Relaxed structures from a DFT study of these cases:
- C on O's site with added F near the interface of amorphous SiO2 on amorphous InGaZnO4 (model 2)
- C on O's site near the interface of amorphous SiO2 on amorphous InGaZnO4 (model 2)

They can include metastable forms and reference structures, such as a clean host or a free molecule. Learned potentials proposed many of the starting structures, and made any amorphous part.

A periodic cell (CGa20In20O149Si35Zn20, charge +4), relaxed in r2SCAN:
245
Lattice="11 0 0 0 11 0 0 0 26.7144" pbc="T T T"
O 4.572 3.204 0.047
Zn 8.767 1.354 0.105
O 1.155 6.989 0.138
O 3.6 9.017 0.142
O 6.768 1.458 0.302
In 10.695 9.129 0.293
Zn 10.769 3.45 0.55
O 7.078 3.969 0.619
O 6.537 9.542 0.711
O 6.601 6.918 0.773
Ga 2.567 10.377 0.869
O 9.388 10.68 0.883
Zn 5.647 0.208 1.219
Zn 2.706 7.665 1.238
O 3.788 0.501 1.546
Zn 2.796 2.193 1.609
Zn 0.029 6.112 1.591
O 9.431 2.519 1.677
O 3.829 6.227 1.662
O 1.321 9.264 1.731
O 0.962 4.345 1.908
O 9.097 5.593 1.863
O 9.612 8.174 2.012
In 8.057 9.66 2.237
Zn 10.256 0.784 2.27
O 1.091 1.397 2.494
In 5.571 6.77 2.592
In 8.084 3.773 2.7
O 3.377 3.241 3.079
In 2.762 5.216 3.071
Ga 8.679 6.925 3.126
O 1.081 6.827 3.219
O 3.432 8.788 3.215
O 6.227 10.713 3.214
O 7.147 8.044 3.385
O 6.707 2.428 3.512
O 6.852 5.349 3.519
Ga 1.56 8.643 3.543
O 8.924 0.038 3.58
In 0.451 3.176 3.602
Ga 4.586 10.091 3.815
Zn 4.86 2.476 3.978
Zn 1.85 0.695 4.181
O 9.652 3.926 4.224
O 3.76 0.653 4.426
Ga 7.36 0.95 4.381
O 4.413 6.29 4.444
O 0.844 9.989 4.606
O 1.762 4.625 4.924
O 9.333 6.905 4.873
Zn 10.133 0.139 5.231
O 0.554 1.805 5.215
Ga 6 5.247 5.181
In 0.343 6.254 5.211
Zn 6.863 8.575 5.304
O 4.955 9.137 5.43
Ga 3.769 7.662 5.583
O 1.856 7.817 5.571
O 8.673 1.329 5.723
O 4.835 3.828 5.681
O 6.156 1.107 5.967
Ga 3.017 3.922 6.13
O 6.68 6.774 6.147
In 9.379 3.199 6.201
O 7.537 4.375 6.23
O 8.175 9.587 6.279
Ga 8.483 6.05 6.4
In 4.239 0.489 6.507
Ga 1.177 9.491 6.489
O 2.816 2.14 6.729
O 10.227 5.268 6.704
O 0.095 10.942 7.029
Zn 6.304 2.943 7.065
O 2.836 10.029 7.102
Zn 7.66 0.342 7.226
Ga 0.97 1.571 7.185
O 3.947 6.861 7.239
O 10.918 8.413 7.552
Ga 9.078 8.787 7.639
O 10.762 2.868 7.779
O 2.458 4.557 7.812
Zn 5.788 6.88 7.931
O 7.818 2.116 8.108
O 8.61 7.005 8.108
Zn 0.332 4.627 8.233
O 5.068 0.227 8.433
Ga 2.756 6.314 8.571
Zn 3.144 2.857 8.712
O 5.169 3.075 8.678
In 3.864 9.581 8.912
O 8.386 9.917 8.944
O 1.757 1.469 9.014
O 6.58 5.445 9.025
O 0.891 6.146 9.23
Ga 0.602 7.951 9.205
O 5.533 8.344 9.156
O 2.426 8.145 9.304
Ga 8.215 5.952 9.627
Ga 8.367 2.611 9.715
O 3.949 5.853 9.936
Ga 5.274 4.481 9.961
In 5.152 1.347 10.168
O 9.008 4.337 10.184
Zn 9.601 10.715 10.193
O 9.816 1.619 10.372
Ga 0.665 1.923 10.36
In 6.985 9.015 10.396
O 10.97 9.089 10.6
O 3.865 3.114 10.703
O 3.505 10.646 10.795
O 0.9 3.655 11.019
O 8.25 7.19 11.044
O 7.086 2.196 11.061
O 5.977 10.711 11.297
Ga 4.115 6.949 11.4
In 1.696 10.03 11.537
Zn 10.022 3.785 11.732
Ga 2.606 3.989 11.686
O 5.867 4.929 11.716
O 8.489 9.954 11.694
O 0.888 0.938 11.935
O 5.622 7.908 12.012
O 2.998 8.296 12.134
O 10.614 6.022 12.167
In 9.658 8.42 12.303
O 3.026 5.714 12.418
In 7.366 0.549 12.608
Zn 6.704 3.466 12.613
In 4.499 9.804 12.635
In 6.979 6.389 12.762
C 0.302 5.937 13.069
O 2.69 3.312 13.382
O 8.169 4.614 13.424
Zn 1.987 7.23 13.402
O 0.518 8.72 13.382
O 10.381 3.387 13.608
O 2.473 10.458 13.609
O 6.087 2.037 13.667
O 8.995 0.774 13.782
In 1.063 1.966 13.753
O 8.575 7.388 13.799
O 5.749 10.595 14.095
O 5.4 6.113 14.313
In 3.603 4.912 14.351
Si 1.263 9.796 14.445
Si 9.179 3.996 14.592
O 0.2 10.975 14.807
Si 5.607 1.036 14.868
Si 9.554 10.991 15.045
O 9.045 9.466 15.122
O 2.407 6.511 15.174
O 4.102 1.36 15.339
Si 8.384 8.019 15.316
O 8.297 2.962 15.435
O 1.627 2.389 15.632
Si 5.452 7.109 15.628
O 6.798 7.97 15.593
O 4.261 8.214 15.609
O 9.845 4.994 15.7
O 1.715 8.977 15.741
O 6.621 1.112 16.128
Si 2.768 7.806 16.138
Si 3.107 2.311 16.184
O 3.908 3.853 16.179
O 9.236 0.719 16.435
Si 8.035 1.799 16.536
O 9.074 7.251 16.523
O 5.198 6.085 16.855
Si 9.441 5.779 17.103
Si 4.694 4.66 17.446
O 3.053 1.899 17.71
O 2.747 7.583 17.697
O 8.2 5.037 17.827
O 5.933 3.779 17.902
O 8.077 2.395 18.02
O 10.568 6.039 18.215
O 0.665 0.74 18.456
Si 7.435 3.785 18.534
O 3.621 4.86 18.598
Si 1.917 1.74 18.846
O 1.311 3.178 19.257
Si 2.623 7.92 19.287
O 9.801 9.736 19.329
Si 10.8 0.001 19.633
O 3.03 9.447 19.575
O 1.127 7.527 19.71
Si 10.868 6.523 19.757
O 2.808 1.087 20.028
O 7.422 3.808 20.137
Si 3.788 5.39 20.142
O 3.628 6.986 20.117
O 9.88 1.093 20.422
O 9.7 7.392 20.481
O 5.267 5.114 20.626
O 0.156 5.16 20.593
Si 2.525 10.605 20.601
Si 1.241 3.957 20.677
Si 9.265 8.944 20.689
O 0.929 10.447 20.669
O 2.679 4.63 21.018
O 7.68 8.972 21.084
Si 6.513 4.421 21.346
O 0.949 2.824 21.789
Si 9.352 0.556 21.866
O 9.8 9.945 21.918
O 7.735 0.48 21.999
O 7.347 5.563 22.094
O 3.164 10.525 22.052
Si 7.219 9.953 22.324
O 5.928 3.298 22.351
O 5.625 9.841 22.42
O 9.981 1.521 22.998
Si 4.388 10.634 23.068
Si 0.41 2.265 23.187
O 4.873 1.125 23.428
O 9.491 4.893 23.406
Si 8.184 5.869 23.429
O 8.858 7.353 23.434
Si 5.284 2.659 23.672
O 7.821 9.656 23.825
O 1.325 1.209 24.037
O 3.893 3.37 24.21
O 0.457 3.512 24.219
O 0.733 6.075 24.393
O 3.855 9.921 24.424
Si 10.651 4.868 24.497
Si 8.852 8.588 24.474
O 7.319 5.618 24.747
O 6.355 2.837 24.888
O 2.968 7.392 24.925
O 10.278 9.062 25.023
O 5.505 8.12 25.349
Si 3.966 8.604 25.317
Si 1.871 6.349 25.495
Si 1.078 1.278 25.639
Si 3.334 3.522 25.709
O 2.606 4.944 25.92
O 8.125 8.058 25.889
O 10.08 4.867 26.047
O 10.64 1.836 26.127
O 2.254 2.352 26.265
O 1.336 10.841 26.333
Si 6.19 2.904 26.501
Si 6.619 8.216 26.503
In 8.111 5.63 26.604

A periodic cell (CGa20In20O149Si35Zn20, charge +4), relaxed in r2SCAN:
245
Lattice="11 0 0 0 11 0 0 0 26.7144" pbc="T T T"
Zn 8.8 1.331 0.106
O 4.578 3.17 0.079
O 1.205 6.959 0.145
O 3.603 8.988 0.074
O 6.801 1.448 0.322
In 10.758 9.084 0.251
Zn 10.807 3.415 0.554
O 7.087 3.957 0.707
O 6.53 9.498 0.693
O 6.58 6.879 0.755
Ga 2.585 10.352 0.819
O 9.426 10.634 0.826
Zn 5.68 0.172 1.198
Zn 2.826 7.605 1.204
O 3.822 0.452 1.513
Zn 2.847 2.157 1.601
Zn 0.106 6.059 1.601
O 9.491 2.476 1.713
O 3.884 6.141 1.698
O 1.383 9.217 1.703
O 1.018 4.277 1.92
O 9.156 5.544 1.895
O 9.698 8.125 1.971
Zn 10.32 0.704 2.226
In 8.098 9.582 2.158
O 1.153 1.328 2.44
In 5.648 6.657 2.623
In 8.148 3.72 2.773
O 3.442 3.162 3.107
In 2.816 5.14 3.113
Ga 8.817 6.909 3.139
O 1.147 6.741 3.243
O 3.535 8.674 3.161
O 6.308 10.629 3.193
O 7.244 7.963 3.362
O 6.775 2.333 3.548
Ga 1.655 8.552 3.495
O 8.989 10.921 3.51
In 0.462 3.089 3.589
O 6.875 5.241 3.577
Ga 4.67 9.986 3.762
Zn 4.936 2.403 3.974
Zn 1.968 0.633 4.111
O 9.722 3.898 4.291
O 3.878 0.549 4.405
Ga 7.445 0.842 4.37
O 4.478 6.187 4.501
O 1.008 9.906 4.564
O 9.46 6.851 4.881
O 1.864 4.527 4.98
O 0.658 1.696 5.135
Zn 10.197 10.979 5.12
Ga 6.075 5.184 5.268
In 0.445 6.142 5.268
Zn 7.017 8.559 5.275
O 5.037 9.072 5.415
O 8.811 1.289 5.59
Ga 3.852 7.583 5.599
O 1.96 7.732 5.575
O 4.971 3.684 5.774
O 6.312 0.898 6.082
Ga 3.117 3.719 6.131
O 6.762 6.789 6.136
O 8.452 9.506 6.157
In 9.434 3.138 6.291
O 7.599 4.384 6.294
Ga 8.569 6.035 6.399
In 4.383 0.272 6.477
Ga 1.303 9.407 6.46
O 2.9 1.928 6.645
O 10.297 5.206 6.774
O 0.119 10.816 6.89
Ga 1.038 1.421 7.062
Zn 6.441 2.836 7.139
Zn 7.996 0.289 7.182
O 2.942 9.901 7.203
O 4.06 6.847 7.291
Ga 9.329 8.782 7.595
O 10.979 2.793 7.733
O 0.165 8.406 7.674
O 8.158 2.125 7.93
O 2.758 4.263 7.874
Zn 5.88 7.292 7.866
O 8.72 7.049 8.043
Zn 0.434 4.563 8.32
Ga 2.995 6.008 8.479
O 4.641 0.79 8.615
Zn 3.228 2.312 8.674
O 5.66 8.941 8.842
O 8.549 9.953 8.815
O 1.684 1.107 8.916
O 1.214 6.233 8.913
O 6.152 3.152 9.132
O 6.432 5.911 9.113
In 3.804 9.924 9.157
Ga 0.958 8.001 9.303
Ga 8.193 6.053 9.533
Ga 8.239 2.708 9.656
O 2.787 8.187 9.771
Ga 0.509 1.961 10.006
O 8.974 4.447 10.033
Ga 5.444 4.616 10.016
Zn 9.793 10.683 10.108
O 9.724 1.591 10.179
O 3.824 5.664 10.174
In 7.1 9.114 10.283
O 3.888 3.06 10.428
O 0.847 3.775 10.392
In 5.386 1.507 10.466
O 0.195 9.132 10.608
O 8.197 7.287 10.952
Ga 2.562 4.18 11.091
O 3.567 10.769 11.149
Ga 3.671 7.33 11.243
O 7.349 2.211 11.255
O 6.185 10.737 11.377
Zn 10.233 4.307 11.533
O 1.992 6.08 11.636
O 8.68 9.933 11.598
O 0.878 1.206 11.696
O 5.995 4.86 11.748
O 5.443 7.895 11.748
O 10.798 6.255 11.841
In 1.668 10.31 11.919
In 9.82 8.303 12.163
C 0.975 6.501 12.289
In 7.781 0.603 12.559
In 6.933 6.478 12.61
O 2.963 8.533 12.605
In 4.741 9.752 12.674
Zn 6.708 3.463 12.802
O 2.321 3.786 12.857
O 10.22 3.631 13.434
O 6.146 1.801 13.494
In 0.905 2.268 13.494
O 0.38 9.199 13.458
O 7.898 4.761 13.672
O 8.755 7.376 13.664
Zn 1.61 7.617 13.758
O 9.244 0.55 13.97
O 1.535 0.361 14.132
O 4.517 5.895 14.1
O 5.444 10.524 14.396
In 2.764 4.883 14.549
Si 9.09 4.108 14.584
O 6.54 7.35 14.685
Si 5.444 1.086 14.789
Si 0.85 10.086 14.808
O 3.921 1.625 14.976
Si 8.077 7.87 15.057
O 8.118 9.461 15.103
O 1.709 3.124 15.274
Si 5.135 6.777 15.302
Si 9.133 10.704 15.341
O 8.415 2.862 15.366
O 2.026 6.67 15.427
O 1.964 9.221 15.588
O 4.244 8.065 15.671
O 9.732 5.053 15.757
O 10.602 10.197 15.782
Si 3.004 2.454 15.999
O 6.272 1.524 16.114
Si 2.726 7.947 16.227
O 3.866 3.856 16.271
O 8.573 7.232 16.428
Si 7.803 1.898 16.53
O 8.625 0.531 16.599
O 5.361 5.918 16.645
Si 9.224 5.889 17.09
O 2.591 1.665 17.293
Si 4.698 4.675 17.438
O 2.698 7.843 17.794
O 8.089 5.111 17.929
O 8.004 2.508 17.996
O 5.832 3.786 18.09
O 10.372 6.32 18.136
O 0.44 0.718 18.432
O 3.619 5.072 18.541
Si 7.364 3.84 18.62
Si 1.734 1.691 18.66
O 1.248 3.167 19.098
Si 2.558 7.986 19.406
O 9.782 9.688 19.413
Si 10.679 0.023 19.688
Si 10.765 6.57 19.713
O 2.772 1.116 19.753
O 1.059 7.53 19.754
O 2.961 9.481 19.8
Si 3.731 5.433 20.135
O 7.397 3.834 20.221
O 3.566 7.027 20.208
O 9.699 1.084 20.434
O 0.042 5.118 20.395
Si 1.148 3.937 20.533
O 9.642 7.375 20.572
Si 2.477 10.78 20.618
O 5.164 5.069 20.701
O 0.876 10.675 20.749
Si 9.212 8.927 20.769
O 2.568 4.624 20.895
O 7.624 8.971 21.138
Si 6.445 4.416 21.405
O 0.859 2.815 21.674
Si 9.264 0.561 21.912
O 9.746 9.957 21.977
O 3.185 10.941 22.035
O 7.656 0.478 22.089
O 7.242 5.573 22.175
O 5.927 3.241 22.391
O 5.543 9.849 22.402
Si 7.142 9.944 22.371
O 9.942 1.542 22.999
Si 0.387 2.272 23.117
Si 4.361 10.697 23.085
O 9.455 4.898 23.415
O 8.818 7.354 23.438
Si 8.144 5.871 23.467
O 4.978 1.075 23.649
Si 5.336 2.642 23.749
O 7.743 9.629 23.868
O 1.306 1.22 23.982
O 0.461 3.522 24.141
O 3.928 3.354 24.232
O 3.741 9.841 24.317
O 0.717 6.064 24.407
Si 10.637 4.851 24.485
Si 8.823 8.582 24.484
O 7.324 5.626 24.813
O 2.991 7.315 24.896
O 6.405 2.901 24.95
O 10.263 9.054 24.996
Si 3.957 8.564 25.249
O 5.51 8.122 25.3
Si 1.879 6.304 25.488
Si 1.083 1.259 25.591
Si 3.349 3.487 25.722
O 2.599 4.898 25.926
O 8.13 8.041 25.909
O 10.092 4.816 26.047
O 10.655 1.827 26.102
O 2.271 2.308 26.236
O 1.348 10.815 26.281
Si 6.604 8.173 26.479
Si 6.214 2.904 26.56
In 8.141 5.597 26.655

A periodic cell (CGa20In20O149Si35Zn20, charge +4), relaxed in r2SCAN:
245
Lattice="11 0 0 0 11 0 0 0 26.7144" pbc="T T T"
O 3.634 8.982 0.043
Zn 8.834 1.306 0.13
O 4.605 3.12 0.124
O 1.247 6.936 0.158
In 10.795 9.057 0.239
O 6.843 1.41 0.387
Zn 10.841 3.387 0.575
O 7.115 3.926 0.699
O 6.594 6.841 0.731
O 6.588 9.467 0.676
Ga 2.617 10.325 0.822
O 9.471 10.605 0.831
Zn 5.706 0.118 1.212
Zn 2.86 7.613 1.21
O 3.851 0.416 1.532
Zn 2.883 2.119 1.643
Zn 0.114 6.064 1.604
O 9.523 2.456 1.736
O 3.908 6.14 1.697
O 1.409 9.201 1.708
O 1.024 4.28 1.941
O 9.161 5.521 1.883
O 9.726 8.092 1.954
Zn 10.355 0.679 2.238
In 8.137 9.563 2.159
O 1.173 1.332 2.47
In 5.674 6.637 2.614
In 8.165 3.708 2.768
O 3.47 3.167 3.119
In 2.819 5.138 3.095
Ga 8.83 6.886 3.121
O 1.165 6.753 3.245
O 3.556 8.686 3.152
O 6.327 10.611 3.191
O 7.262 7.945 3.345
O 6.791 2.33 3.547
Ga 1.683 8.56 3.507
O 9.011 10.908 3.511
In 0.461 3.096 3.608
O 6.893 5.228 3.59
Ga 4.683 9.995 3.775
Zn 4.962 2.421 3.987
Zn 1.973 0.65 4.148
O 9.717 3.904 4.304
O 3.886 0.563 4.41
Ga 7.463 0.834 4.357
O 4.498 6.181 4.503
O 1.013 9.915 4.576
O 9.476 6.857 4.86
O 1.866 4.543 4.958
Zn 10.223 10.994 5.139
O 0.662 1.713 5.168
Ga 6.084 5.187 5.277
In 0.474 6.175 5.263
Zn 7.022 8.554 5.258
O 5.059 9.069 5.41
O 8.831 1.296 5.578
Ga 3.89 7.582 5.603
O 2.003 7.755 5.569
O 4.979 3.701 5.814
O 6.328 0.888 6.049
Ga 3.111 3.781 6.14
O 6.771 6.789 6.144
O 8.482 9.487 6.117
In 9.441 3.146 6.301
O 7.622 4.398 6.332
Ga 8.595 6.046 6.365
In 4.379 0.348 6.476
Ga 1.325 9.433 6.463
O 2.894 1.997 6.674
O 10.329 5.256 6.769
O 0.149 10.843 6.933
Zn 7.998 0.273 7.142
Ga 1.032 1.471 7.117
Zn 6.441 2.85 7.172
O 2.956 9.953 7.203
O 4.09 6.86 7.304
O 0.19 8.374 7.624
Ga 9.361 8.761 7.55
O 10.974 2.866 7.752
O 2.664 4.386 7.843
O 8.135 2.087 7.92
Zn 5.913 7.259 7.896
O 8.704 7.044 8.035
Zn 0.468 4.646 8.322
Ga 2.966 6.116 8.514
O 4.671 0.86 8.568
Zn 3.213 2.433 8.684
O 8.595 9.966 8.745
O 5.693 8.953 8.822
O 1.689 1.241 8.973
O 1.194 6.302 9.072
In 3.842 9.968 9.133
O 6.221 3.246 9.166
O 6.466 6.013 9.298
Ga 0.988 8.114 9.315
Ga 8.264 5.912 9.448
Ga 8.292 2.676 9.635
O 2.857 8.196 9.728
O 9.078 4.369 9.978
Zn 9.923 10.694 9.988
O 9.779 1.6 10.141
Ga 0.544 2.102 10.094
Ga 5.43 4.659 10.092
O 3.807 5.732 10.169
In 7.133 9.272 10.19
In 5.326 1.596 10.444
O 3.924 3.204 10.375
O 0.375 9.44 10.433
O 0.947 3.898 10.563
O 8.532 7.083 10.956
O 3.607 10.963 11.038
Ga 2.661 4.41 11.24
O 7.38 2.277 11.255
Ga 3.622 7.363 11.304
O 6.141 10.806 11.305
O 8.645 10.062 11.448
Zn 10.275 4.297 11.62
C 9.592 7.168 11.74
O 0.835 1.33 11.781
O 10.454 6.279 11.827
O 5.404 7.951 11.829
In 1.696 10.464 11.781
O 5.884 4.876 11.899
O 2.552 6.163 12.351
In 7.677 0.651 12.504
O 2.869 8.778 12.474
In 4.671 9.879 12.604
Zn 6.857 3.501 12.803
O 2.823 3.639 12.894
In 6.503 6.472 13.004
In 9.397 8.902 13.005
Zn 1.576 7.575 13.363
O 6.156 1.855 13.479
In 1.259 2.343 13.531
O 10.322 3.474 13.46
O 0.398 9.177 13.584
O 8.025 4.657 13.818
O 1.885 0.267 13.942
O 7.991 7.544 13.998
O 8.59 10.618 14.042
In 3.086 5.152 14.314
O 5.314 10.613 14.353
O 5.028 6.337 14.527
Si 9.219 3.9 14.653
Si 5.385 1.166 14.755
Si 0.963 10.239 14.762
O 3.934 1.85 14.983
O 1.98 6.797 15.133
O 1.805 3.413 15.243
O 10.73 0.053 15.409
O 8.573 2.563 15.377
Si 8.013 7.786 15.636
Si 9.219 10.51 15.552
O 3.946 8.395 15.777
O 9.176 8.908 15.813
O 9.935 4.739 15.867
Si 5.139 7.331 15.859
O 6.49 8.195 15.947
O 1.577 9.324 15.913
Si 3.069 2.751 16.003
O 6.231 1.508 16.085
O 3.978 4.13 16.241
Si 2.433 7.992 16.189
Si 7.76 1.73 16.545
O 8.374 6.576 16.589
O 8.428 0.268 16.675
O 4.934 6.385 17.141
Si 9.464 5.553 17.22
O 2.621 1.919 17.263
Si 4.8 4.826 17.502
O 6.258 4.199 17.608
O 2.354 7.571 17.713
O 7.849 2.271 18.042
O 10.585 6.323 18.098
O 8.716 4.666 18.325
O 0.481 0.77 18.381
Si 1.786 1.738 18.629
Si 7.451 3.721 18.604
O 3.94 4.562 18.816
O 1.277 3.166 19.174
Si 2.521 7.864 19.304
O 9.818 9.717 19.339
Si 10.739 0.037 19.636
O 2.848 1.036 19.624
O 2.975 9.377 19.6
Si 10.804 6.532 19.727
O 3.641 6.907 19.93
O 1.104 7.462 19.943
O 7.022 3.687 20.134
Si 3.772 5.34 20.245
O 9.783 1.085 20.436
O 10.982 5.074 20.433
O 9.625 7.37 20.464
Si 2.55 10.681 20.464
Si 1.127 3.935 20.596
O 0.951 10.62 20.645
Si 9.251 8.931 20.687
O 2.5 4.697 20.977
O 5.077 5.181 21.131
O 7.67 8.977 21.077
Si 6.391 4.34 21.474
O 0.891 2.792 21.725
Si 9.335 0.527 21.9
O 9.815 9.923 21.911
O 3.268 10.804 21.884
O 7.726 0.448 22.083
O 7.428 5.383 22.102
Si 7.207 9.912 22.344
O 5.949 3.133 22.448
O 5.613 9.801 22.399
O 10.001 1.481 23.018
Si 4.373 10.607 23.02
Si 0.438 2.223 23.157
O 9.566 4.819 23.421
Si 8.237 5.762 23.433
O 8.866 7.265 23.407
O 4.917 0.994 23.641
Si 5.325 2.543 23.787
O 7.825 9.561 23.824
O 1.357 1.16 24.009
O 0.536 3.453 24.21
O 3.72 9.733 24.223
O 3.94 3.291 24.276
O 0.788 6.007 24.428
Si 10.715 4.795 24.52
Si 8.872 8.494 24.453
O 7.383 5.514 24.759
O 3.064 7.232 24.926
O 6.403 2.775 24.984
O 10.306 8.963 24.986
Si 3.988 8.522 25.226
O 5.552 8.122 25.279
Si 1.933 6.253 25.524
Si 1.112 1.22 25.615
Si 3.374 3.434 25.768
O 8.156 7.963 25.874
O 2.628 4.842 25.987
O 10.685 1.791 26.127
O 10.136 4.788 26.067
O 2.299 2.253 26.28
O 1.365 10.77 26.294
Si 6.641 8.141 26.463
Si 6.237 2.846 26.593
In 8.16 5.561 26.623

A periodic cell (CGa20In20O149Si35Zn20, charge +3, net moment 1 μB), relaxed in r2SCAN:
245
Lattice="11 0 0 0 11 0 0 0 26.7144" pbc="T T T"
In 8.308 5.694 0.02
O 1.282 6.968 0.031
In 10.962 9.107 0.037
Zn 8.946 1.143 0.225
O 6.95 1.392 0.202
O 3.556 9.097 0.178
Zn 10.652 3.436 0.551
O 7.207 3.907 0.559
O 6.708 6.874 0.721
Zn 5.83 0.079 0.941
O 6.791 9.44 0.913
O 9.716 10.567 0.994
Ga 2.518 10.558 1.084
Zn 2.719 7.639 1.239
O 9.839 7.832 1.297
Zn 2.309 2.636 1.645
Zn 10.995 6.303 1.64
O 3.955 6.288 1.711
O 4.178 0.105 1.804
O 9.5 2.417 1.808
O 1.449 9.18 1.773
O 0.928 4.186 1.899
O 9.097 5.377 2.043
O 1.562 0.914 2.098
In 8.545 9.205 2.234
Zn 10.52 0.762 2.417
In 7.9 3.526 2.623
In 5.748 6.71 2.571
O 1.349 6.791 2.995
O 3.334 3.357 3.066
In 2.842 5.344 3.226
O 6.548 2.121 3.386
O 7.452 7.74 3.423
Ga 4.477 10.319 3.473
O 8.879 10.858 3.505
Ga 1.489 8.561 3.583
In 0.101 3.649 3.731
O 6.807 5.177 3.659
Ga 8.608 6.139 3.743
O 3.421 8.825 3.743
O 6.262 10.257 3.831
Zn 4.749 2.473 4.007
Zn 1.877 0.807 4.121
Ga 7.333 0.725 4.317
O 0.191 1.703 4.307
O 9.233 4.178 4.397
O 4.454 6.356 4.4
O 3.772 0.702 4.49
O 0.777 10.022 4.517
O 9.811 7.03 4.756
Zn 10.022 0.187 5.095
O 1.498 4.701 5.13
Zn 6.846 8.723 5.111
Ga 5.758 5.271 5.316
Ga 3.655 7.793 5.427
O 8.543 1.428 5.586
O 4.572 3.757 5.618
O 1.719 7.826 5.563
O 4.951 9.074 6.036
Ga 2.767 3.717 6.148
In 0.195 6.358 6.081
O 6.604 6.861 6.212
O 8.182 9.69 6.157
O 6.077 1.088 6.315
Ga 0.975 9.501 6.343
In 8.997 3.307 6.362
O 7.059 4.344 6.396
In 4.269 0.132 6.499
O 2.445 1.912 6.47
O 10.887 0.009 6.886
O 3.907 6.668 6.959
O 2.526 10.118 7.097
Zn 7.775 0.472 7.217
Zn 6.053 2.854 7.155
O 9.546 5.307 7.198
Ga 0.856 1.491 7.33
Ga 7.753 5.904 7.317
O 10.789 2.954 7.506
Zn 5.404 7.821 7.529
O 10.832 8.407 7.501
Ga 9.031 8.924 7.537
O 2.695 4.183 7.944
O 7.982 2.318 8.139
Ga 2.886 6.025 8.307
O 0.983 6.149 8.264
O 8.293 7.479 8.423
Zn 10.943 4.538 8.557
O 4.314 0.651 8.657
Zn 3.297 2.535 8.776
O 8.336 10.209 8.802
O 5.313 3.24 8.929
O 1.617 1.268 9.105
O 7.191 5.331 9.072
In 2.714 10.304 9.118
Ga 0.603 7.832 9.209
O 2.514 8.048 9.192
O 5.34 8.523 9.281
Ga 8.641 2.759 9.76
Ga 5.586 4.837 9.835
O 4.101 5.967 9.765
Ga 8.689 6.239 9.853
O 0.503 9.67 10.033
Zn 9.8 10.664 9.999
In 5.48 1.505 10.208
O 9.506 4.453 10.165
In 7.085 9.086 10.196
O 9.957 1.569 10.298
Ga 4.013 7.785 10.44
O 10.361 7.091 10.469
Ga 0.723 1.914 10.578
O 3.678 2.45 10.816
O 1.1 3.709 10.972
O 7.376 2.225 11.066
O 3.325 9.887 11.084
O 7.77 7.207 11.181
O 6.048 10.748 11.283
O 8.711 9.831 11.545
Ga 2.821 3.716 11.71
O 5.827 4.782 11.683
O 2.274 7.53 11.716
Zn 10.556 4.63 11.849
In 1.408 9.887 11.888
O 5.098 7.961 12.036
O 1.036 0.975 12.149
O 3.117 5.602 12.282
In 9.479 7.998 12.278
C 2.149 6.487 12.379
In 7.625 0.502 12.469
Zn 6.915 3.484 12.594
In 6.498 6.476 12.729
In 4.568 9.844 12.761
O 8.119 4.774 13.445
O 0.268 8.675 13.428
O 6.247 1.961 13.53
O 2.63 3.351 13.48
O 10.45 3.641 13.612
O 9.153 0.814 13.756
Zn 0.639 6.454 13.771
O 8.084 7.525 13.841
O 2.465 9.973 13.778
In 0.895 2.079 13.888
O 5.815 10.573 14.183
O 5.219 6.094 14.431
Si 9.186 4.203 14.544
In 3.421 4.961 14.456
Si 1.118 9.561 14.581
Si 5.722 1.084 14.8
O 0.2 10.86 14.917
Si 9.55 10.986 15.068
O 4.197 1.44 15.239
O 8.778 9.581 15.176
O 1.984 6.249 15.32
Si 8.052 8.154 15.348
O 8.444 3.091 15.429
O 9.843 5.251 15.635
O 3.887 8.016 15.63
O 1.657 2.338 15.709
Si 5.231 7.116 15.735
O 6.478 8.112 15.751
O 1.326 8.698 15.904
O 6.704 1.261 16.076
Si 3.174 2.271 16.175
O 3.891 3.843 16.235
Si 2.433 7.562 16.223
O 9.298 0.816 16.417
Si 8.125 1.922 16.504
O 8.82 7.382 16.521
O 5.099 6.096 16.976
Si 9.364 5.96 17.064
Si 4.676 4.626 17.509
O 3.142 1.776 17.683
O 8.205 5.115 17.801
O 2.57 7.388 17.785
O 5.968 3.793 17.897
O 8.151 2.489 18.002
O 10.536 6.237 18.131
O 0.72 0.671 18.423
Si 7.471 3.856 18.523
O 3.637 4.74 18.698
Si 1.984 1.658 18.814
O 1.381 3.099 19.224
O 9.833 9.687 19.275
Si 2.57 7.833 19.354
O 2.998 9.366 19.572
Si 10.822 10.959 19.595
Si 10.817 6.508 19.733
O 1.098 7.473 19.876
O 2.855 1.008 20.008
O 7.456 3.913 20.121
O 3.628 6.93 20.144
Si 3.769 5.334 20.219
O 9.89 1.061 20.354
O 0.073 5.059 20.424
O 9.631 7.349 20.453
Si 1.2 3.901 20.626
Si 9.237 8.918 20.629
Si 2.524 10.543 20.6
O 0.927 10.425 20.663
O 5.235 5.083 20.752
O 2.592 4.625 21.05
O 7.646 8.977 20.976
Si 6.543 4.412 21.38
Si 9.333 0.534 21.796
O 0.885 2.79 21.751
O 9.768 9.921 21.849
O 7.711 0.481 21.867
O 3.136 10.475 22.06
O 7.345 5.516 22.204
Si 7.184 9.959 22.218
O 6.013 3.186 22.283
O 5.593 9.809 22.312
O 9.959 1.47 22.952
Si 4.39 10.585 23.044
Si 0.383 2.221 23.166
O 4.922 1.065 23.388
O 9.607 4.993 23.385
O 8.829 7.409 23.362
Si 8.25 5.894 23.483
Si 5.372 2.586 23.621
O 7.787 9.708 23.717
O 1.325 1.182 24.004
O 4.002 3.324 24.167
O 0.424 3.449 24.211
O 0.929 5.982 24.341
Si 8.855 8.673 24.372
O 3.887 9.916 24.418
Si 10.753 4.875 24.487
O 6.484 2.772 24.798
O 10.288 9.21 24.822
O 7.5 5.622 24.86
O 3.144 7.361 24.916
Si 3.995 8.658 25.402
Si 2.047 6.301 25.463
O 5.568 8.283 25.459
Si 1.164 1.239 25.623
Si 3.474 3.46 25.683
O 8.169 8.162 25.789
O 2.786 4.898 25.915
O 10.193 4.893 26.044
O 10.739 1.784 26.182
O 2.349 2.33 26.22
O 1.502 10.783 26.244
Si 6.343 2.845 26.409
Si 6.742 8.226 26.533
O 4.731 3.097 26.689
